Relaxed point defects in Sn2Si14Ge3 (C2221)

Each is one defect in a periodic cell, named by the atoms that it adds and removes. Nearby atoms may have rearranged, and its site needn't be the most stable one. Unless it was free, the lattice is the bulk crystal's, which may come from another functional.

One interstitial Sn atom (Ge24Si112Sn17, charge -2, atomic moments summing to 0.8 μB), loosely relaxed in r2SCAN+rVV10:
153
Lattice="-11.0412 0 0 -5.5206 0 -11.0085 -2.7603 -27.5044 0" pbc="T T T"
Si -17.898 -23.339 -10.98
Si -12.392 -23.326 -10.965
Ge -17.941 -17.896 -11.002
Ge -12.417 -17.896 -11.001
Si -15.18 -15.162 -11.007
Si -12.421 -12.359 -11.004
Si -6.899 -12.355 -11.006
Si -12.41 -6.897 -11.005
Si -6.9 -6.885 -10.988
Si -9.656 -4.15 -10.953
Sn -6.575 -1.392 -10.617
Si -13.699 -2.787 -9.792
Si -13.802 -24.667 -9.635
Si -8.283 -24.659 -9.638
Si -16.563 -21.929 -9.642
Si -11.043 -21.931 -9.63
Si -13.804 -19.296 -9.635
Si -8.283 -19.299 -9.633
Si -16.564 -16.487 -9.632
Si -11.042 -16.484 -9.632
Ge -13.803 -13.757 -9.627
Ge -8.281 -13.756 -9.631
Si -16.563 -11.02 -9.63
Si -11.043 -11.023 -9.63
Si -13.798 -8.227 -9.635
Si -8.282 -8.227 -9.627
Si -11.037 -5.541 -9.631
Si -5.517 -5.514 -9.632
Sn -11.046 -1.369 -9.638
Si -8.377 -2.791 -9.472
Sn -15.505 -1.391 -8.651
Si -15.215 -23.325 -8.308
Si -9.708 -23.341 -8.292
Ge -15.189 -17.898 -8.264
Ge -9.668 -17.896 -8.264
Si -12.425 -15.162 -8.25
Si -6.905 -15.162 -8.254
Si -15.185 -12.356 -8.253
Si -9.663 -12.358 -8.256
Ge -12.424 -9.625 -8.251
Si -15.177 -6.885 -8.273
Si -9.667 -6.898 -8.255
Si -12.421 -4.149 -8.312
Si -12.44 -20.635 -8.243
Si -6.919 -20.642 -8.243
Ge -6.9 -9.622 -8.249
Si -6.917 -4.202 -8.211
Sn -12.779 -26.329 -7.954
Sn -7.267 -26.214 -7.882
Sn -8.734 -1.372 -7.275
Si -10.955 -2.793 -7.032
Si -11.085 -24.68 -6.902
Si -16.564 -24.647 -6.894
Si -13.802 -22.028 -6.882
Si -8.286 -22.034 -6.882
Si -11.042 -19.295 -6.883
Si -5.522 -19.299 -6.883
Si -13.804 -16.503 -6.878
Si -8.283 -16.501 -6.88
Ge -11.044 -13.755 -6.877
Ge -5.523 -13.759 -6.879
Si -13.803 -11.025 -6.876
Si -8.278 -11.032 -6.879
Si -11.034 -8.233 -6.876
Si -5.515 -8.211 -6.883
Si -13.766 -5.557 -6.916
Si -8.28 -5.579 -6.872
Si -5.502 -2.879 -6.84
Sn -14.786 -26.181 -5.933
Sn -9.29 -26.2 -5.882
Si -9.647 -4.168 -5.566
Si -12.381 -23.327 -5.466
Si -6.859 -23.324 -5.464
Si -15.164 -20.635 -5.521
Si -9.647 -20.635 -5.523
Ge -12.414 -17.896 -5.498
Ge -6.895 -17.897 -5.501
Si -15.18 -15.162 -5.506
Si -9.659 -15.159 -5.506
Si -12.422 -12.355 -5.498
Si -6.894 -12.356 -5.501
Ge -9.656 -9.635 -5.503
Ge -4.132 -9.609 -5.504
Si -12.398 -6.878 -5.509
Si -6.895 -6.897 -5.488
Si -4.107 -4.247 -5.538
Sn -12.209 -1.383 -5.324
Sn -6.365 -1.343 -4.952
Si -13.805 -24.648 -4.132
Si -8.281 -24.647 -4.133
Si -11.044 -21.925 -4.13
Si -5.523 -21.921 -4.129
Si -13.803 -19.293 -4.129
Si -8.285 -19.292 -4.132
Si -11.041 -16.484 -4.128
Si -5.523 -16.486 -4.128
Ge -13.802 -13.759 -4.127
Ge -8.279 -13.754 -4.128
Si -11.046 -11.019 -4.121
Si -5.514 -11.017 -4.129
Si -13.8 -8.192 -4.128
Si -8.278 -8.238 -4.126
Si -11.019 -5.52 -4.132
Si -5.537 -5.519 -4.121
Si -2.758 -2.947 -4.127
Si -8.279 -2.831 -4.128
Sn -10.196 -1.343 -3.312
Sn -4.353 -1.384 -2.938
Si -9.705 -23.328 -2.797
Si -4.185 -23.325 -2.799
Ge -9.67 -17.895 -2.758
Ge -4.151 -17.898 -2.757
Si -9.667 -12.359 -2.751
Si -4.139 -12.355 -2.753
Ge -12.428 -9.607 -2.75
Si -9.661 -6.898 -2.763
Si -12.44 -20.633 -2.737
Si -6.922 -20.632 -2.74
Si -12.425 -15.163 -2.748
Si -6.905 -15.16 -2.749
Ge -6.902 -9.634 -2.746
Si -4.16 -6.879 -2.745
Si -12.448 -4.247 -2.717
Si -6.911 -4.167 -2.688
Sn -12.793 -26.202 -2.384
Sn -7.296 -26.18 -2.333
Si -11.002 -24.68 -1.362
Si -5.52 -24.649 -1.369
Si -13.801 -22.033 -1.38
Si -8.283 -22.028 -1.382
Si -11.044 -19.294 -1.376
Si -5.523 -19.299 -1.374
Si -8.282 -16.5 -1.375
Si -2.764 -16.501 -1.377
Ge -11.043 -13.76 -1.373
Ge -5.521 -13.755 -1.377
Si -8.285 -11.032 -1.373
Si -2.758 -11.023 -1.377
Si -11.044 -8.212 -1.369
Si -5.523 -8.233 -1.375
Si -8.276 -5.579 -1.38
Si -11.052 -2.878 -1.418
Si -2.79 -5.558 -1.338
Si -5.602 -2.791 -1.222
Sn -7.831 -1.371 -0.988
Sn -3.775 -26.217 -0.385
Sn -9.304 -26.325 -0.313
Si -9.645 -20.636 -0.021
Si -4.125 -20.642 -0.016
Si -4.139 -15.16 -0.002
Ge -9.662 -9.623 -0.002
Ge -4.137 -9.627 0.001
Si -9.639 -4.199 -0.045

One interstitial Sn atom (Ge24Si112Sn17, charge +1, atomic moments summing to 0.4 μB), relaxed in r2SCAN+rVV10:
153
Lattice="-11.0412 0 0 -5.5206 0 -11.0085 -2.7603 -27.5044 0" pbc="T T T"
Si -15.155 -20.588 -10.987
Si -9.636 -20.579 -10.981
Ge -17.931 -17.858 -10.975
Ge -12.41 -17.86 -10.977
Si -15.172 -15.138 -10.991
Si -9.652 -15.141 -10.991
Si -12.411 -12.352 -10.992
Si -6.894 -12.352 -10.995
Ge -15.17 -9.634 -11.007
Ge -9.65 -9.626 -11.007
Si -12.408 -6.908 -10.991
Si -6.87 -6.908 -10.999
Si -17.886 -23.275 -10.931
Si -12.375 -23.276 -10.93
Sn -6.655 -1.332 -10.762
Sn -11.982 -1.381 -10.737
Si -8.267 -2.927 -9.651
Si -13.779 -24.631 -9.599
Si -8.289 -24.584 -9.611
Si -16.546 -21.885 -9.594
Si -11.043 -21.869 -9.598
Si -13.798 -19.245 -9.601
Si -8.272 -19.245 -9.596
Si -16.557 -16.452 -9.611
Si -11.035 -16.457 -9.61
Ge -13.794 -13.743 -9.615
Ge -8.275 -13.744 -9.615
Si -16.56 -11.016 -9.625
Si -11.034 -11.014 -9.622
Si -13.796 -8.24 -9.628
Si -8.278 -8.225 -9.631
Si -11.057 -5.511 -9.629
Si -5.505 -5.522 -9.634
Si -13.818 -2.839 -9.642
Sn -4.696 -1.368 -8.71
Sn -9.955 -1.337 -8.644
Si -15.217 -23.311 -8.27
Si -9.694 -23.258 -8.269
Si -15.184 -6.904 -8.268
Si -9.685 -6.902 -8.269
Si -12.444 -20.589 -8.208
Si -6.904 -20.587 -8.212
Ge -15.186 -17.853 -8.237
Ge -9.668 -17.86 -8.231
Si -12.42 -15.141 -8.233
Si -6.903 -15.142 -8.232
Si -15.184 -12.352 -8.247
Si -9.659 -12.349 -8.245
Ge -12.426 -9.634 -8.242
Ge -6.905 -9.625 -8.248
Si -12.462 -4.176 -8.219
Si -6.934 -4.242 -8.22
Sn -13.053 -0.029 -8.213
Sn -12.755 -26.153 -7.813
Sn -7.432 -26.127 -7.787
Si -13.811 -21.983 -6.851
Si -8.268 -21.97 -6.851
Si -5.513 -19.248 -6.852
Si -13.794 -16.472 -6.855
Si -8.277 -16.474 -6.854
Ge -11.035 -13.745 -6.864
Ge -5.518 -13.745 -6.864
Si -13.797 -11.036 -6.872
Si -8.273 -11.028 -6.871
Si -11.037 -8.242 -6.876
Si -5.509 -8.241 -6.881
Si -13.786 -5.598 -6.89
Si -8.282 -5.619 -6.881
Si -11.011 -2.87 -6.888
Si -5.531 -2.912 -6.88
Si -16.575 -24.63 -6.837
Si -11.029 -24.574 -6.832
Si -11.039 -19.258 -6.849
Sn -9.387 -26.164 -5.744
Sn -14.758 -26.087 -5.724
Si -4.086 -4.217 -5.552
Si -15.162 -20.585 -5.492
Si -9.63 -20.582 -5.487
Ge -12.408 -17.86 -5.47
Ge -6.886 -17.856 -5.469
Si -15.172 -15.137 -5.487
Si -9.653 -15.138 -5.486
Si -12.412 -12.35 -5.489
Si -6.892 -12.348 -5.489
Ge -9.647 -9.629 -5.501
Ge -4.126 -9.632 -5.505
Si -12.398 -6.9 -5.496
Si -6.877 -6.912 -5.498
Si -9.609 -4.217 -5.544
Si -6.867 -23.272 -5.423
Si -12.372 -23.243 -5.425
Sn -6.526 -1.36 -5.115
Sn -12.029 -1.325 -5.134
Si -2.736 -2.882 -4.151
Si -8.268 -24.598 -4.081
Si -11.02 -21.863 -4.086
Si -5.515 -21.87 -4.098
Si -13.794 -19.253 -4.1
Si -8.27 -19.247 -4.097
Si -11.033 -16.457 -4.103
Si -5.51 -16.453 -4.104
Ge -13.793 -13.741 -4.112
Ge -8.273 -13.742 -4.113
Si -11.032 -11.017 -4.119
Si -5.513 -11.014 -4.118
Si -13.791 -8.234 -4.13
Si -8.271 -8.232 -4.122
Si -11.033 -5.513 -4.136
Si -5.506 -5.527 -4.144
Si -8.265 -2.901 -4.12
Si -13.74 -24.532 -4.016
Sn -9.986 -1.335 -3.125
Sn -4.463 -1.325 -3.14
Si -9.689 -23.274 -2.752
Si -9.674 -6.901 -2.766
Si -4.147 -6.908 -2.768
Si -4.174 -23.237 -2.739
Si -12.429 -20.579 -2.701
Si -6.915 -20.587 -2.702
Ge -9.66 -17.86 -2.729
Ge -4.142 -17.862 -2.733
Si -12.42 -15.14 -2.731
Si -6.897 -15.138 -2.73
Si -9.657 -12.35 -2.74
Si -4.138 -12.349 -2.741
Ge -12.421 -9.632 -2.743
Ge -6.901 -9.629 -2.738
Si -12.448 -4.213 -2.728
Si -6.931 -4.249 -2.728
Sn -7.219 -26.155 -2.37
Sn -12.75 -26.171 -2.326
Si -5.509 -24.591 -1.35
Si -8.273 -16.47 -1.354
Si -2.754 -16.473 -1.355
Ge -11.033 -13.745 -1.361
Ge -5.511 -13.745 -1.36
Si -8.272 -11.032 -1.365
Si -2.754 -11.028 -1.366
Si -11.03 -8.243 -1.376
Si -5.514 -8.233 -1.372
Si -8.277 -5.61 -1.37
Si -2.74 -5.616 -1.386
Si -5.463 -2.952 -1.442
Si -11.028 -2.883 -1.403
Si -11.016 -24.612 -1.328
Si -13.787 -21.958 -1.327
Si -8.273 -21.977 -1.337
Si -11.03 -19.251 -1.341
Si -5.512 -19.254 -1.346
Sn -9.243 -26.166 -0.379
Sn -3.758 -26.135 -0.374
Si -9.628 -4.207 -0.05
Si -4.098 -4.254 -0.041

One interstitial Sn atom (Ge24Si112Sn17, charge -1, atomic moments summing to 0.4 μB), loosely relaxed in r2SCAN+rVV10:
153
Lattice="-11.0412 0 0 -5.5206 0 -11.0085 -2.7603 -27.5044 0" pbc="T T T"
Si -17.894 -23.341 -10.983
Si -12.385 -23.327 -10.97
Ge -17.942 -17.896 -11.001
Ge -12.419 -17.895 -11.001
Si -15.183 -15.161 -11.003
Si -9.665 -15.16 -11.007
Si -12.429 -12.358 -10.998
Si -6.904 -12.357 -11.001
Ge -15.196 -9.618 -11.006
Ge -9.662 -9.629 -11.001
Si -12.416 -6.906 -11.004
Si -6.917 -6.871 -10.98
Si -9.689 -4.128 -10.928
Sn -6.538 -1.382 -10.63
Si -13.695 -2.808 -9.779
Sn -10.961 -1.414 -9.731
Si -13.804 -24.661 -9.643
Si -8.277 -24.657 -9.64
Si -16.562 -21.929 -9.646
Si -11.043 -21.93 -9.629
Si -13.804 -19.294 -9.634
Si -8.286 -19.297 -9.633
Si -16.567 -16.487 -9.63
Si -11.046 -16.485 -9.629
Ge -13.808 -13.757 -9.62
Ge -8.286 -13.758 -9.628
Si -16.57 -11.019 -9.623
Si -11.048 -11.024 -9.624
Si -13.803 -8.232 -9.631
Si -8.286 -8.23 -9.622
Si -11.045 -5.558 -9.624
Si -5.514 -5.519 -9.626
Si -8.312 -2.801 -9.478
Sn -15.482 -1.385 -8.647
Si -15.217 -23.325 -8.31
Si -9.703 -23.34 -8.297
Ge -15.19 -17.897 -8.263
Ge -9.669 -17.895 -8.262
Si -6.908 -15.162 -8.251
Si -9.669 -12.361 -8.252
Si -15.178 -6.89 -8.266
Si -12.418 -4.172 -8.303
Si -12.44 -20.633 -8.242
Si -6.919 -20.638 -8.247
Si -12.428 -15.162 -8.247
Si -15.191 -12.354 -8.246
Ge -12.43 -9.628 -8.246
Ge -6.906 -9.622 -8.241
Si -9.67 -6.907 -8.249
Si -6.896 -4.221 -8.19
Sn -12.781 -26.284 -7.946
Sn -7.26 -26.208 -7.887
Sn -8.776 -1.345 -7.326
Si -10.95 -2.81 -7.031
Si -11.066 -24.678 -6.893
Si -16.564 -24.643 -6.895
Si -13.801 -22.026 -6.884
Si -8.285 -22.029 -6.885
Si -11.043 -19.294 -6.881
Si -5.523 -19.298 -6.883
Si -13.806 -16.503 -6.877
Si -8.285 -16.5 -6.877
Ge -11.048 -13.757 -6.871
Ge -5.527 -13.76 -6.875
Si -13.808 -11.022 -6.866
Si -8.283 -11.034 -6.875
Si -11.04 -8.24 -6.869
Si -5.517 -8.216 -6.874
Si -13.769 -5.563 -6.907
Si -8.281 -5.592 -6.867
Si -5.47 -2.89 -6.849
Sn -14.792 -26.177 -5.931
Sn -9.271 -26.196 -5.882
Si -9.657 -4.192 -5.565
Si -12.38 -23.326 -5.469
Si -6.856 -23.316 -5.466
Si -15.164 -20.632 -5.522
Si -9.646 -20.634 -5.523
Ge -12.415 -17.894 -5.497
Ge -6.896 -17.896 -5.499
Si -15.184 -15.163 -5.503
Si -9.662 -15.159 -5.502
Si -12.428 -12.356 -5.493
Si -6.899 -12.357 -5.497
Ge -9.662 -9.641 -5.497
Ge -4.139 -9.609 -5.49
Si -12.401 -6.884 -5.502
Si -6.899 -6.906 -5.48
Si -4.095 -4.247 -5.525
Sn -12.184 -1.381 -5.326
Sn -6.381 -1.35 -5
Si -8.279 -2.846 -4.163
Si -13.811 -24.639 -4.139
Si -8.274 -24.638 -4.135
Si -11.042 -21.923 -4.131
Si -5.522 -21.915 -4.13
Si -13.803 -19.29 -4.129
Si -8.286 -19.291 -4.13
Si -11.044 -16.483 -4.124
Si -5.525 -16.486 -4.126
Ge -13.806 -13.762 -4.123
Ge -8.284 -13.755 -4.123
Si -11.053 -11.02 -4.115
Si -5.52 -11.021 -4.122
Si -13.806 -8.191 -4.114
Si -8.284 -8.246 -4.119
Si -11.028 -5.527 -4.123
Si -5.537 -5.522 -4.122
Si -2.738 -2.939 -4.132
Sn -10.156 -1.34 -3.308
Sn -4.356 -1.371 -2.99
Si -9.702 -23.327 -2.8
Si -4.184 -23.318 -2.802
Ge -9.671 -17.894 -2.756
Ge -4.152 -17.897 -2.756
Si -9.671 -6.907 -2.761
Si -12.439 -20.631 -2.74
Si -6.922 -20.629 -2.739
Si -12.428 -15.162 -2.744
Si -6.908 -15.161 -2.746
Si -9.671 -12.359 -2.746
Si -4.144 -12.359 -2.748
Ge -12.436 -9.612 -2.743
Ge -6.907 -9.638 -2.74
Si -4.167 -6.867 -2.728
Si -12.443 -4.234 -2.709
Si -6.94 -4.193 -2.717
Sn -12.804 -26.193 -2.399
Sn -7.275 -26.18 -2.359
Si -11.01 -24.682 -1.377
Si -5.514 -24.648 -1.375
Si -13.797 -22.031 -1.383
Si -8.283 -22.026 -1.382
Si -11.045 -19.293 -1.376
Si -5.523 -19.298 -1.373
Si -8.285 -16.499 -1.372
Si -2.767 -16.501 -1.374
Ge -11.046 -13.76 -1.369
Ge -5.528 -13.756 -1.372
Si -8.294 -11.029 -1.366
Si -2.766 -11.027 -1.371
Si -11.062 -8.209 -1.367
Si -5.526 -8.238 -1.37
Si -8.284 -5.594 -1.379
Si -11.026 -2.876 -1.423
Si -2.804 -5.519 -1.325
Si -5.612 -2.795 -1.301
Sn -7.804 -1.352 -0.933
Sn -3.769 -26.209 -0.387
Sn -9.277 -26.29 -0.347
Si -9.645 -20.633 -0.021
Si -4.124 -20.642 -0.017
Si -9.637 -4.209 -0.039

One interstitial Ge atom (Ge25Si112Sn16, charge +2), loosely relaxed in r2SCAN+rVV10:
153
Lattice="-11.0412 0 0 -5.5206 0 -11.0085 -2.7603 -27.5044 0" pbc="T T T"
Si -17.919 -23.307 -10.99
Si -12.384 -23.296 -10.961
Ge -17.947 -17.868 -11.003
Ge -12.434 -17.871 -11.003
Si -12.413 -6.913 -11.002
Si -6.891 -6.914 -11.005
Sn -12.079 -1.341 -10.662
Sn -6.554 -1.328 -10.666
Si -13.797 -2.903 -9.655
Si -8.299 -2.888 -9.652
Si -8.303 -24.682 -9.632
Si -13.81 -24.623 -9.64
Si -16.592 -21.898 -9.637
Si -11.046 -21.9 -9.632
Si -13.82 -19.269 -9.635
Si -8.297 -19.254 -9.633
Si -16.572 -16.463 -9.637
Si -11.059 -16.464 -9.635
Ge -13.814 -13.751 -9.638
Ge -8.294 -13.752 -9.636
Si -16.573 -11.025 -9.639
Si -11.051 -11.023 -9.64
Si -13.81 -8.242 -9.64
Si -8.289 -8.244 -9.644
Si -11.048 -5.523 -9.641
Si -5.531 -5.523 -9.641
Ge -9.98 -26.59 -8.724
Sn -10.06 -1.356 -8.65
Sn -4.495 -1.36 -8.634
Si -15.219 -23.274 -8.321
Si -9.705 -23.301 -8.284
Ge -15.202 -17.868 -8.266
Ge -9.681 -17.86 -8.263
Si -12.439 -15.147 -8.256
Si -6.914 -15.146 -8.257
Si -15.196 -12.359 -8.263
Si -9.677 -12.359 -8.264
Ge -12.437 -9.637 -8.257
Ge -6.918 -9.638 -8.258
Si -15.207 -6.913 -8.278
Si -9.686 -6.915 -8.281
Si -12.439 -20.596 -8.247
Si -6.937 -20.595 -8.247
Si -12.467 -4.228 -8.221
Si -6.947 -4.215 -8.234
Sn -12.876 -26.174 -7.847
Sn -7.193 -26.213 -7.815
Si -16.554 -24.55 -6.863
Si -13.813 -21.972 -6.895
Si -8.289 -21.979 -6.874
Si -11.053 -19.256 -6.884
Si -5.535 -19.26 -6.887
Si -13.814 -16.483 -6.882
Si -8.291 -16.477 -6.883
Ge -11.053 -13.753 -6.884
Ge -5.53 -13.753 -6.883
Si -13.809 -11.04 -6.888
Si -8.29 -11.041 -6.888
Si -11.048 -8.245 -6.886
Si -5.529 -8.247 -6.889
Si -13.809 -5.62 -6.888
Si -8.288 -5.616 -6.9
Si -11.047 -2.898 -6.886
Si -5.53 -2.896 -6.89
Si -11.055 -24.628 -6.847
Sn -14.888 -26.182 -5.842
Sn -9.302 -26.201 -5.811
Si -9.627 -4.232 -5.558
Si -4.108 -4.227 -5.556
Si -12.417 -23.263 -5.461
Si -6.88 -23.263 -5.452
Si -15.175 -20.588 -5.528
Si -9.664 -20.594 -5.523
Ge -12.426 -17.869 -5.499
Ge -6.907 -17.87 -5.502
Si -15.19 -15.151 -5.509
Si -9.668 -15.147 -5.51
Si -12.428 -12.359 -5.507
Si -6.907 -12.359 -5.508
Ge -9.664 -9.641 -5.518
Ge -4.144 -9.641 -5.518
Si -12.414 -6.912 -5.496
Si -6.892 -6.909 -5.505
Sn -12.069 -1.359 -5.138
Sn -6.531 -1.375 -5.12
Si -13.822 -24.606 -4.146
Si -8.27 -24.594 -4.103
Si -11.052 -21.886 -4.125
Si -5.524 -21.87 -4.129
Si -13.816 -19.258 -4.128
Si -8.293 -19.261 -4.132
Si -11.051 -16.464 -4.132
Si -5.533 -16.468 -4.13
Ge -13.809 -13.754 -4.135
Ge -8.288 -13.753 -4.133
Si -11.048 -11.026 -4.134
Si -5.529 -11.025 -4.135
Si -13.809 -8.247 -4.136
Si -8.288 -8.242 -4.142
Si -11.044 -5.525 -4.136
Si -5.527 -5.524 -4.139
Si -8.287 -2.912 -4.14
Si -2.767 -2.899 -4.137
Sn -10.027 -1.357 -3.159
Sn -4.498 -1.354 -3.127
Si -9.703 -23.27 -2.787
Si -4.189 -23.275 -2.806
Ge -9.681 -17.87 -2.762
Ge -4.158 -17.868 -2.755
Si -12.434 -15.148 -2.753
Si -6.915 -15.15 -2.753
Si -9.67 -12.359 -2.76
Si -4.152 -12.361 -2.762
Ge -12.436 -9.642 -2.754
Ge -6.915 -9.637 -2.757
Si -9.684 -6.916 -2.774
Si -4.162 -6.913 -2.776
Si -12.453 -20.598 -2.735
Si -6.925 -20.588 -2.735
Si -12.466 -4.226 -2.719
Si -6.943 -4.23 -2.72
Sn -12.659 -26.175 -2.509
Sn -7.271 -26.19 -2.378
Si -11.022 -24.62 -1.374
Si -5.532 -24.607 -1.397
Si -13.822 -21.989 -1.377
Si -8.277 -21.982 -1.373
Si -11.054 -19.263 -1.378
Si -5.531 -19.26 -1.37
Si -8.294 -16.482 -1.381
Si -2.77 -16.479 -1.378
Ge -11.051 -13.751 -1.382
Ge -5.53 -13.752 -1.382
Si -8.289 -11.036 -1.383
Si -2.77 -11.041 -1.384
Si -11.048 -8.249 -1.384
Si -5.528 -8.245 -1.386
Si -8.285 -5.621 -1.388
Si -2.766 -5.619 -1.384
Si -11.025 -2.899 -1.395
Si -5.53 -2.894 -1.387
Sn -3.708 -26.181 -0.597
Sn -9.285 -26.177 -0.389
Si -4.115 -4.227 -0.056
Si -9.662 -20.608 -0.022
Si -4.132 -20.6 -0.009
Si -9.67 -15.147 -0.009
Si -4.152 -15.149 -0.007
Si -6.908 -12.359 -0.004
Si -1.389 -12.36 -0.003
Ge -9.664 -9.64 -0.011
Ge -4.144 -9.64 -0.015
Si -9.628 -4.229 -0.045

One interstitial Ge atom (Ge25Si112Sn16, charge -2, atomic moments summing to 0.8 μB), loosely relaxed in r2SCAN+rVV10:
153
Lattice="-11.0412 0 0 -5.5206 0 -11.0085 -2.7603 -27.5044 0" pbc="T T T"
Si -17.896 -23.346 -10.976
Si -12.402 -23.333 -10.96
Ge -17.938 -17.894 -10.994
Ge -12.414 -17.892 -10.997
Si -15.176 -15.162 -11.006
Si -12.411 -12.361 -11
Si -6.89 -12.357 -10.999
Ge -15.169 -9.627 -11.003
Ge -9.642 -9.623 -11.007
Si -12.398 -6.897 -10.998
Si -6.871 -6.88 -10.987
Si -9.638 -4.164 -10.967
Sn -6.569 -1.401 -10.63
Ge -11.365 -1.501 -9.93
Si -13.643 -2.736 -9.767
Si -13.822 -24.674 -9.64
Si -8.288 -24.651 -9.626
Si -16.569 -21.927 -9.639
Si -11.05 -21.936 -9.624
Si -13.802 -19.292 -9.63
Si -8.283 -19.299 -9.628
Si -16.56 -16.485 -9.626
Si -11.038 -16.483 -9.628
Ge -13.797 -13.759 -9.626
Ge -8.276 -13.759 -9.628
Si -16.554 -11.019 -9.622
Si -11.029 -11.021 -9.629
Si -13.784 -8.23 -9.627
Si -8.265 -8.22 -9.626
Si -11.029 -5.532 -9.628
Si -5.474 -5.505 -9.637
Si -8.332 -2.846 -9.496
Sn -15.504 -1.377 -8.678
Si -15.224 -23.324 -8.308
Si -9.717 -23.339 -8.278
Ge -15.186 -17.896 -8.258
Ge -9.666 -17.896 -8.261
Si -15.177 -12.358 -8.251
Si -9.654 -12.359 -8.253
Si -15.158 -6.883 -8.263
Si -9.654 -6.892 -8.256
Si -12.413 -4.148 -8.297
Si -12.441 -20.633 -8.239
Si -6.921 -20.64 -8.236
Si -12.419 -15.161 -8.248
Si -6.899 -15.161 -8.249
Ge -12.413 -9.63 -8.246
Ge -6.89 -9.615 -8.24
Si -6.889 -4.225 -8.224
Sn -12.777 -26.306 -7.975
Sn -7.284 -26.205 -7.866
Sn -8.88 -1.358 -7.465
Si -10.955 -2.823 -6.991
Si -11.106 -24.673 -6.899
Si -16.569 -24.644 -6.887
Si -13.803 -22.029 -6.881
Si -8.288 -22.033 -6.873
Si -11.041 -19.295 -6.878
Si -5.522 -19.297 -6.878
Si -13.798 -16.502 -6.877
Si -8.279 -16.501 -6.879
Ge -11.035 -13.758 -6.875
Ge -5.514 -13.761 -6.876
Si -13.795 -11.028 -6.872
Si -8.266 -11.032 -6.877
Si -11.021 -8.233 -6.876
Si -5.505 -8.202 -6.871
Si -13.749 -5.559 -6.899
Si -8.271 -5.574 -6.867
Si -5.479 -2.891 -6.871
Sn -14.775 -26.172 -5.942
Sn -9.317 -26.19 -5.875
Si -12.383 -23.317 -5.457
Si -15.163 -20.634 -5.518
Si -9.648 -20.634 -5.515
Ge -12.412 -17.896 -5.493
Ge -6.893 -17.895 -5.496
Si -15.173 -15.163 -5.502
Si -9.652 -15.161 -5.502
Si -12.411 -12.356 -5.496
Si -6.886 -12.358 -5.497
Ge -9.64 -9.631 -5.501
Ge -4.124 -9.612 -5.502
Si -12.388 -6.89 -5.498
Si -6.883 -6.879 -5.473
Si -9.657 -4.195 -5.541
Si -4.099 -4.241 -5.535
Si -6.864 -23.326 -5.45
Sn -12.243 -1.387 -5.334
Sn -6.47 -1.358 -5.067
Si -8.284 -24.657 -4.116
Si -13.809 -24.639 -4.127
Si -11.041 -21.925 -4.116
Si -5.525 -21.916 -4.123
Si -13.799 -19.295 -4.122
Si -8.285 -19.29 -4.126
Si -11.04 -16.482 -4.125
Si -5.519 -16.485 -4.124
Ge -13.794 -13.758 -4.126
Ge -8.272 -13.756 -4.126
Si -11.033 -11.017 -4.121
Si -5.507 -11.018 -4.126
Si -13.793 -8.203 -4.12
Si -8.267 -8.229 -4.119
Si -11.018 -5.534 -4.114
Si -5.527 -5.492 -4.095
Si -2.782 -2.937 -4.099
Si -8.302 -2.844 -4.119
Sn -10.221 -1.333 -3.354
Sn -4.478 -1.395 -3.014
Si -9.708 -23.338 -2.781
Si -4.189 -23.321 -2.791
Ge -9.669 -17.892 -2.754
Ge -4.147 -17.897 -2.753
Si -4.132 -12.357 -2.751
Si -12.439 -20.635 -2.726
Si -6.925 -20.63 -2.731
Si -12.42 -15.161 -2.745
Si -6.899 -15.16 -2.745
Si -9.656 -12.359 -2.749
Ge -12.418 -9.615 -2.743
Ge -6.896 -9.634 -2.741
Si -9.648 -6.895 -2.744
Si -4.148 -6.878 -2.742
Si -12.443 -4.24 -2.713
Si -6.913 -4.128 -2.652
Sn -12.797 -26.2 -2.382
Sn -7.283 -26.202 -2.33
Si -5.52 -24.65 -1.359
Si -13.803 -22.033 -1.368
Si -8.289 -22.028 -1.374
Si -11.044 -19.29 -1.37
Si -5.522 -19.296 -1.37
Si -8.278 -16.499 -1.372
Si -2.758 -16.502 -1.373
Ge -11.035 -13.758 -1.372
Ge -5.513 -13.756 -1.373
Si -8.274 -11.035 -1.368
Si -2.749 -11.029 -1.372
Si -11.03 -8.222 -1.364
Si -5.513 -8.231 -1.372
Si -8.26 -5.569 -1.368
Si -11.035 -2.865 -1.435
Si -10.994 -24.705 -1.341
Si -2.769 -5.567 -1.336
Si -5.581 -2.752 -1.169
Sn -7.921 -1.313 -1.068
Sn -3.771 -26.213 -0.372
Sn -9.279 -26.373 -0.3
Si -9.647 -20.631 -0.013
Si -4.131 -20.642 -0.008
Si -4.133 -15.161 0.001
Si -9.597 -4.157 -0.047
